Relaxed surfaces of MoTe2 (P-62c)

Miller indices refer to the conventional cell with roughly a = 12.8 Å, c = 15.0 Å. A slab's termination, or an adsorbate's site, needn't be the most stable one. Unless it was free, the lattice is the bulk crystal's, which may come from another functional.

A (0001) slab (26 Mo and 52 Te atoms), relaxed in r2SCAN+D4:
78
Lattice="12.7822 0 0 -6.3911 11.0697 0 0 0 25.681" pbc="T T F"
Te 10.816 0.572 7.295
Te 1.478 1.417 7.295
Te 4.917 2.272 7.294
Te 8.357 3.122 7.294
Te -0.985 3.972 7.294
Te 2.456 4.827 7.3
Te 5.9 5.676 7.294
Te -3.439 6.529 7.3
Te 0 7.38 7.29
Te 3.444 8.231 7.294
Te 6.879 9.081 7.295
Te -2.459 9.937 7.294
Te 0.982 10.783 7.3
Mo 5.403 0.287 9.089
Mo 8.849 1.139 9.088
Mo -0.486 1.988 9.088
Mo 2.953 2.837 9.088
Mo 6.391 3.69 9.086
Mo 9.832 4.536 9.089
Mo 0.481 5.396 9.086
Mo 3.938 6.247 9.089
Mo 7.372 7.094 9.088
Mo -1.959 7.956 9.086
Mo 1.478 8.788 9.086
Mo 4.912 9.655 9.088
Mo -4.427 10.496 9.088
Te 10.817 0.577 10.881
Te 1.482 1.413 10.881
Te 4.919 2.277 10.885
Te 8.351 3.122 10.885
Te -0.984 3.969 10.885
Te 2.45 4.83 10.869
Te 5.903 5.671 10.885
Te -3.433 6.534 10.869
Te 0 7.38 10.889
Te 3.446 8.233 10.885
Te 6.874 9.079 10.881
Te -2.462 9.937 10.885
Te 0.984 10.776 10.869
Te 7.375 0.293 14.812
Te 3.929 1.132 14.796
Te 0.483 1.99 14.8
Te 9.837 2.836 14.796
Te 6.391 3.69 14.792
Te 2.958 4.536 14.812
Te -0.488 5.399 14.796
Te 8.841 6.24 14.812
Te 5.407 7.101 14.796
Te 1.96 7.948 14.796
Te -1.472 8.793 14.796
Te -4.909 9.657 14.8
Te 4.426 10.492 14.8
Mo 1.964 0.573 16.593
Mo 11.303 1.414 16.593
Mo 7.869 2.282 16.594
Mo 4.433 3.114 16.594
Mo 0.98 3.976 16.593
Mo -2.453 4.822 16.592
Mo 6.872 5.674 16.594
Mo 3.441 6.534 16.592
Mo 0 7.38 16.595
Mo -3.438 8.233 16.593
Mo 5.906 9.082 16.593
Mo 2.458 9.931 16.593
Mo -0.988 10.783 16.592
Te 7.374 0.287 18.381
Te 3.932 1.132 18.387
Te 0.488 1.989 18.386
Te 9.835 2.839 18.387
Te 6.391 3.69 18.391
Te 2.953 4.541 18.381
Te -0.491 5.394 18.387
Te 8.847 6.242 18.381
Te 5.406 7.098 18.387
Te 1.966 7.948 18.387
Te -1.475 8.798 18.387
Te -4.913 9.653 18.386
Te 4.425 10.498 18.386
